Relaxed structures from a DFT study of these cases:
- Pt (Fm-3m)
- pseudomorphic Pt on Zr(0001)

They can include metastable forms and reference structures, such as a clean host or a free molecule. Learned potentials proposed many of the starting structures, and made any amorphous part.

Whole layers (PtZr8, net moment 1 μB), relaxed in r2SCAN+rVV10 with the first 2 atoms held:
9
Lattice="3.2337 0 0 1.6168 2.8005 0 0 0 40" pbc="T T F"
Zr 0 0 2
Zr 3.234 1.867 4.569
Zr 0.002 0.001 7.166
Zr 3.237 1.869 9.741
Zr 0.004 0.002 12.305
Zr 3.238 1.87 14.861
Zr 0.006 0.002 17.462
Zr 3.239 1.869 20.037
Pt 0.005 0.002 21.951

Whole layers (PtZr8, net moment 1 μB), relaxed in r2SCAN+rVV10 with the first 2 atoms held:
9
Lattice="3.2337 0 0 1.6168 2.8005 0 0 0 40" pbc="T T F"
Zr 0 0 2
Zr 3.234 1.867 4.569
Zr 1.621 2.8 7.166
Zr 3.241 1.866 9.741
Zr 1.626 2.799 12.301
Zr 3.245 1.866 14.858
Zr 1.631 2.799 17.461
Zr 3.25 1.865 20.012
Pt 1.633 0.931 21.895

Whole layers (PtZr8), relaxed in PBEsol with the first 2 atoms held:
9
Lattice="3.1849 0 0 1.5924 2.7582 0 0 0 39.3964" pbc="T T F"
Zr 0 0 1.97
Zr 3.185 1.839 4.5
Zr 4.776 2.757 7.082
Zr 3.182 1.835 9.659
Zr 4.774 2.754 12.198
Zr 3.181 1.834 14.758
Zr 4.773 2.753 17.337
Zr 3.18 1.834 19.867
Pt 1.587 0.915 21.791

Whole layers (PtZr8), relaxed in rev-vdW-DF2 with the first 2 atoms held:
9
Lattice="3.2066 0 0 1.6033 2.777 0 0 0 39.6648" pbc="T T F"
Zr 0 0 1.983
Zr 3.207 1.851 4.531
Zr 3.206 0.001 7.127
Zr 3.206 1.854 9.719
Zr 3.206 0.003 12.273
Zr 3.207 1.855 14.848
Zr 3.207 0.004 17.445
Zr 3.207 1.856 19.985
Pt 1.604 0.93 21.924

Whole layers (PtZr8, net moment 0.3 μB), relaxed in RPBE with the first 2 atoms held:
9
Lattice="3.2599 0 0 1.63 2.8232 0 0 0 40.324" pbc="T T F"
Zr 0 0 2.016
Zr 3.26 1.882 4.606
Zr 0.001 0 7.234
Zr 3.261 1.883 9.848
Zr 0.002 0.001 12.439
Zr 3.262 1.883 15.035
Zr 0.003 0.001 17.671
Zr 3.263 1.883 20.252
Pt 1.633 0.942 22.174

Whole layers (Pt2Zr8, net moment 1 μB), relaxed in r2SCAN+rVV10 with the first 2 atoms held:
10
Lattice="3.2337 0 0 1.6168 2.8005 0 0 0 40" pbc="T T F"
Zr 0 0 2
Zr 3.234 1.867 4.569
Zr 3.232 0 7.173
Zr 3.231 1.867 9.737
Zr 3.231 0.001 12.303
Zr 3.231 1.868 14.873
Zr 3.232 0.001 17.411
Zr 3.232 1.868 20.11
Pt 1.615 0.935 21.922
Pt 3.232 1.868 23.91

Whole layers (Pt2Zr8, net moment 1 μB), relaxed in r2SCAN+rVV10 with the first 2 atoms held:
10
Lattice="3.2337 0 0 1.6168 2.8005 0 0 0 40" pbc="T T F"
Zr 0 0 2
Zr 3.234 1.867 4.569
Zr 1.62 2.799 7.173
Zr 3.24 1.864 9.737
Zr 1.625 2.796 12.304
Zr 3.243 1.862 14.873
Zr 1.627 2.796 17.415
Zr 3.244 1.863 20.108
Pt 1.627 0.929 21.904
Pt 1.627 2.796 23.913

Whole layers (Pt2Zr8), relaxed in PBEsol with the first 2 atoms held:
10
Lattice="3.1849 0 0 1.5924 2.7582 0 0 0 39.3964" pbc="T T F"
Zr 0 0 1.97
Zr 3.185 1.839 4.5
Zr 1.596 2.757 7.084
Zr 3.189 1.838 9.653
Zr 1.599 2.757 12.204
Zr 3.193 1.837 14.755
Zr 1.6 2.758 17.306
Zr 3.19 1.84 19.92
Pt 1.597 0.921 21.803
Pt 3.19 1.84 23.815

Whole layers (Pt2Zr8), relaxed in rev-vdW-DF2 with the first 2 atoms held:
10
Lattice="3.2066 0 0 1.6033 2.777 0 0 0 39.6648" pbc="T T F"
Zr 0 0 1.983
Zr 3.207 1.851 4.531
Zr 3.206 0.001 7.13
Zr 3.203 1.853 9.714
Zr 3.204 0.002 12.28
Zr 3.204 1.853 14.847
Zr 3.204 0.002 17.415
Zr 3.206 1.852 20.042
Pt 1.603 0.926 21.935
Pt 3.206 1.852 23.982

Whole layers (Pt2Zr8, net moment 0.3 μB), relaxed in RPBE with the first 2 atoms held:
10
Lattice="3.2599 0 0 1.63 2.8232 0 0 0 40.324" pbc="T T F"
Zr 0 0 2.016
Zr 3.26 1.882 4.606
Zr 1.63 2.823 7.24
Zr 3.261 1.881 9.846
Zr 1.631 2.822 12.446
Zr 3.261 1.881 15.048
Zr 1.631 2.822 17.63
Zr 3.261 1.881 20.341
Pt 1.631 0.94 22.2
Pt 3.261 1.881 24.259

Whole layers (Pt3Zr8, net moment 1 μB), relaxed in r2SCAN+rVV10 with the first 2 atoms held:
11
Lattice="3.2337 0 0 1.6168 2.8005 0 0 0 40" pbc="T T F"
Zr 0 0 2
Zr 3.234 1.867 4.569
Zr 0 0 7.168
Zr 3.233 1.867 9.741
Zr 4.85 2.8 12.301
Zr 3.233 1.866 14.865
Zr 4.849 2.8 17.461
Zr 3.232 1.866 19.999
Pt 1.615 0.933 21.957
Pt 3.232 1.866 23.9
Pt 4.849 2.8 25.707

Whole layers (Pt3Zr8, net moment 1 μB), relaxed in r2SCAN+rVV10 with the first 2 atoms held:
11
Lattice="3.2337 0 0 1.6168 2.8005 0 0 0 40" pbc="T T F"
Zr 0 0 2
Zr 3.234 1.867 4.569
Zr 0 0 7.168
Zr 3.234 1.867 9.74
Zr 1.618 2.8 12.303
Zr 3.235 1.867 14.864
Zr 1.618 2.8 17.459
Zr 3.236 1.866 20.011
Pt 1.619 0.933 21.948
Pt 3.236 1.866 23.881
Pt 1.619 0.933 25.677

Whole layers (Pt3Zr8), relaxed in PBEsol with the first 2 atoms held:
11
Lattice="3.1849 0 0 1.5924 2.7582 0 0 0 39.3964" pbc="T T F"
Zr 0 0 1.97
Zr 3.185 1.839 4.5
Zr 3.183 0.001 7.081
Zr 3.181 1.841 9.656
Zr 3.18 0.002 12.198
Zr 3.179 1.841 14.758
Zr 3.178 0.003 17.34
Zr 3.179 1.842 19.859
Pt 1.586 0.922 21.853
Pt 3.178 1.842 23.819
Pt 1.586 0.922 25.667

Whole layers (Pt3Zr8), relaxed in rev-vdW-DF2 with the first 2 atoms held:
11
Lattice="3.2066 0 0 1.6033 2.777 0 0 0 39.6648" pbc="T T F"
Zr 0 0 1.983
Zr 3.207 1.851 4.531
Zr 1.607 2.774 7.127
Zr 3.214 1.846 9.719
Zr 1.614 2.77 12.275
Zr 3.22 1.843 14.849
Zr 1.619 2.766 17.448
Zr 3.224 1.839 19.981
Pt 1.622 0.913 21.978
Pt 3.226 1.838 23.976
Pt 1.623 0.913 25.849

Whole layers (Pt3Zr8, net moment 0.3 μB), relaxed in RPBE with the first 2 atoms held:
11
Lattice="3.2599 0 0 1.63 2.8232 0 0 0 40.324" pbc="T T F"
Zr 0 0 2.016
Zr 3.26 1.882 4.606
Zr 0 0 7.236
Zr 3.26 1.882 9.848
Zr 0 0 12.443
Zr 3.26 1.882 15.041
Zr 0 0 17.672
Zr 3.26 1.882 20.254
Pt 1.63 0.941 22.227
Pt 3.26 1.882 24.239
Pt 1.63 0.941 26.103

Whole layers (PtZr8, net moment 1.6 μB), relaxed in r2SCAN+rVV10 with the first 2 atoms held:
9
Lattice="3.2337 0 0 1.6168 2.8005 0 0 0 40" pbc="T T F"
Zr 0 0 2
Zr 3.234 1.867 4.569
Zr 0 0 7.171
Zr 3.234 1.867 9.745
Zr 0 0 12.294
Zr 3.234 1.867 14.905
Zr 0 0 17.434
Pt 3.234 1.867 19.62
Zr 0 0 21.536

Whole layers (PtZr8, net moment 1.4 μB), relaxed in r2SCAN+rVV10 with the first 2 atoms held:
9
Lattice="3.2337 0 0 1.6168 2.8005 0 0 0 40" pbc="T T F"
Zr 0 0 2
Zr 3.234 1.867 4.569
Zr 0 0 7.172
Zr 3.234 1.867 9.745
Zr 0 0 12.295
Zr 3.234 1.867 14.909
Zr 0 0 17.427
Pt 3.234 1.867 19.646
Zr 1.617 0.934 21.596

Whole layers (PtZr8, net moment 0.7 μB), relaxed in PBEsol with the first 2 atoms held:
9
Lattice="3.1849 0 0 1.5924 2.7582 0 0 0 39.3964" pbc="T T F"
Zr 0 0 1.97
Zr 3.185 1.839 4.5
Zr 3.184 0.001 7.086
Zr 3.183 1.84 9.656
Zr 3.183 0.001 12.2
Zr 3.182 1.84 14.787
Zr 3.182 0.002 17.316
Pt 3.182 1.841 19.5
Zr 3.182 0.002 21.459

Whole layers (PtZr8, net moment 0.7 μB), relaxed in rev-vdW-DF2 with the first 2 atoms held:
9
Lattice="3.2066 0 0 1.6033 2.777 0 0 0 39.6648" pbc="T T F"
Zr 0 0 1.983
Zr 3.207 1.851 4.531
Zr 3.205 0.001 7.13
Zr 3.204 1.853 9.717
Zr 3.203 0.002 12.274
Zr 3.202 1.854 14.879
Zr 3.202 0.003 17.419
Pt 3.202 1.854 19.62
Zr 3.202 0.003 21.593

Whole layers (PtZr8, net moment 1 μB), relaxed in RPBE with the first 2 atoms held:
9
Lattice="3.2599 0 0 1.63 2.8232 0 0 0 40.324" pbc="T T F"
Zr 0 0 2.016
Zr 3.26 1.882 4.606
Zr 3.259 0.001 7.239
Zr 3.258 1.883 9.851
Zr 3.257 0.002 12.437
Zr 3.257 1.884 15.079
Zr 3.256 0.002 17.64
Pt 3.256 1.884 19.868
Zr 3.257 0.002 21.818
